Relaxed surfaces of BaCuGa2 (Cmcm)

Miller indices refer to the conventional cell with roughly a = 4.2 Å, b = 12.0 Å, c = 7.0 Å. A slab's termination, or an adsorbate's site, needn't be the most stable one. Unless it was free, the lattice is the bulk crystal's, which may come from another functional.

A (010) slab with C added as an adsorbate (Ba8CCu8Ga16), relaxed in RPBE with the first 22 atoms held:
33
Lattice="-8.4574 0 0 -4.2287 -7.3448 0 0 0 27.2115" pbc="T T F"
Ba -8.457 -1.836 6.836
Ba -4.229 -1.836 6.836
Ga -10.572 -6.885 8.33
Ga -6.343 -6.885 8.33
Ga -10.572 -4.132 8.33
Ga -6.343 -4.132 8.33
Cu -8.457 -5.509 8.899
Cu -4.229 -5.509 8.899
Cu -6.343 -1.836 9.512
Cu -2.114 -1.836 9.512
Ga -8.457 -3.219 10.148
Ga -4.229 -3.219 10.148
Ga -8.457 -0.454 10.148
Ga -4.229 -0.454 10.148
Ba -10.572 -5.509 11.788
Ba -6.343 -5.509 11.788
Ba -6.343 -1.836 12.924
Ba -2.114 -1.836 12.924
Ga -8.457 -6.891 14.564
Ga -4.229 -6.891 14.564
Ga -8.457 -4.126 14.564
Ga -4.229 -4.126 14.564
Cu -10.56 -5.471 15.209
Cu -6.355 -5.471 15.209
Cu -8.457 -1.887 15.932
Cu -4.229 -1.588 15.888
Ga -6.429 -0.374 16.432
Ga -2.028 -0.374 16.432
C -4.229 -3.4 16.547
Ga -6.316 -3.176 16.701
Ga -2.141 -3.176 16.701
Ba -8.457 -5.578 17.935
Ba -4.229 -5.571 18.014

A (010) slab with C added as an adsorbate (Ba8CCu8Ga16), relaxed in RPBE with the first 22 atoms held:
33
Lattice="-8.4574 0 0 -4.2287 -7.3448 0 0 0 27.2115" pbc="T T F"
Ba -8.457 -1.836 6.836
Ba -4.229 -1.836 6.836
Ga -10.572 -6.885 8.33
Ga -6.343 -6.885 8.33
Ga -10.572 -4.132 8.33
Ga -6.343 -4.132 8.33
Cu -8.457 -5.509 8.899
Cu -4.229 -5.509 8.899
Cu -6.343 -1.836 9.512
Cu -2.114 -1.836 9.512
Ga -8.457 -3.219 10.148
Ga -4.229 -3.219 10.148
Ga -8.457 -0.454 10.148
Ga -4.229 -0.454 10.148
Ba -10.572 -5.509 11.788
Ba -6.343 -5.509 11.788
Ba -6.343 -1.836 12.924
Ba -2.114 -1.836 12.924
Ga -8.457 -6.891 14.564
Ga -4.229 -6.891 14.564
Ga -8.457 -4.126 14.564
Ga -4.229 -4.126 14.564
Cu -6.353 -5.586 15.378
Cu -10.58 -5.431 15.379
Cu -4.337 -1.836 15.568
Cu -8.386 -1.836 15.918
Ga -6.236 -3.243 16.254
Ga -6.236 -0.429 16.254
Ga -2.462 -3.208 16.449
Ga -2.458 -0.466 16.444
C -1.268 -1.836 17.404
Ba -4.358 -6.515 18.051
Ba -8.585 -4.497 18.056
